Relaxed structures: Fm-3m Ag(111) on P63/mmc MoSe2(0001)

4 cells of Ag(111) on 3 of MoSe2(0001), with [1-10] along [1-100]; the film is strained by −0.7% and −0.7% in the plane and +0.7% along its normal. The learned potential PET-MAD placed the film on the substrate, for up to three pairs of terminations. DFT then relaxed up to 6 Å on each side of the interface, with the rest of the substrate held and the rest of the film rigid, and the same atoms of each slab alone.

The interface (Ag20Mo12Se24), relaxed in r2SCAN+rVV10:
56
Lattice="0 5.733 0 -4.9649 -2.8665 0 0 0 50.4" pbc="T T F"
Se -4.96 0.955 7.589
Se -1.65 0.955 7.589
Se -3.305 3.822 7.589
Mo -4.962 -0.956 9.244
Mo -3.307 1.91 9.244
Mo -1.652 4.777 9.244
Se -4.963 0.954 10.893
Se -1.653 0.954 10.893
Se -3.308 3.821 10.893
Se -1.655 -0.956 14.178
Se -3.31 1.911 14.178
Se 0 1.911 14.178
Mo -3.31 -1.911 15.837
Mo -1.655 0.955 15.837
Mo 0 3.822 15.837
Se -1.655 -0.956 17.496
Se -3.31 1.911 17.496
Se 0 1.911 17.496
Se -3.31 -1.911 20.741
Se -1.655 0.955 20.741
Se 0 3.822 20.741
Mo -1.655 -0.956 22.4
Mo -3.31 1.911 22.4
Mo 0 1.911 22.4
Se -3.31 -1.911 24.059
Se -1.655 0.955 24.059
Se 0 3.822 24.059
Se -3.329 1.889 27.297
Se -0.026 1.889 27.296
Se -1.677 4.762 27.296
Mo -3.331 3.802 28.948
Mo -0.022 3.801 28.949
Mo -1.677 0.935 28.959
Se -3.344 1.897 30.617
Se -0.008 1.897 30.618
Se -1.676 4.742 30.618
Ag -4.165 -0.53 33.362
Ag -1.663 0.913 33.392
Ag -4.127 2.336 33.359
Ag -1.662 3.802 33.361
Ag -3.327 0.903 35.722
Ag -0.845 2.349 35.723
Ag -3.321 3.776 35.713
Ag -0.832 5.211 35.722
Ag -2.51 -0.549 38.071
Ag -0.028 0.884 38.071
Ag -2.51 2.318 38.071
Ag -0.028 3.751 38.071
Ag -4.164 -0.553 40.436
Ag -1.682 0.88 40.436
Ag -4.164 2.313 40.436
Ag -1.682 3.747 40.436
Ag -3.337 0.883 42.811
Ag -0.855 2.317 42.811
Ag -3.337 3.75 42.811
Ag -0.855 5.183 42.811

The strained slab of Fm-3m Ag(111) alone (Ag20), relaxed in r2SCAN+rVV10:
20
Lattice="0 5.733 0 -4.9649 -2.8665 0 0 0 23.04" pbc="T T F"
Ag -4.167 -0.539 6.778
Ag -1.681 0.9 6.782
Ag -4.159 2.328 6.78
Ag -1.679 3.77 6.778
Ag -3.341 0.893 9.16
Ag -0.858 2.33 9.161
Ag -3.337 3.762 9.159
Ag -0.853 5.197 9.159
Ag -2.514 -0.543 11.521
Ag -0.032 0.89 11.521
Ag -2.514 2.323 11.521
Ag -0.032 3.757 11.521
Ag -4.169 -0.547 13.886
Ag -1.686 0.886 13.886
Ag -4.169 2.319 13.886
Ag -1.686 3.753 13.886
Ag -3.342 0.889 16.262
Ag -0.859 2.323 16.262
Ag -3.342 3.756 16.262
Ag -0.859 5.189 16.262
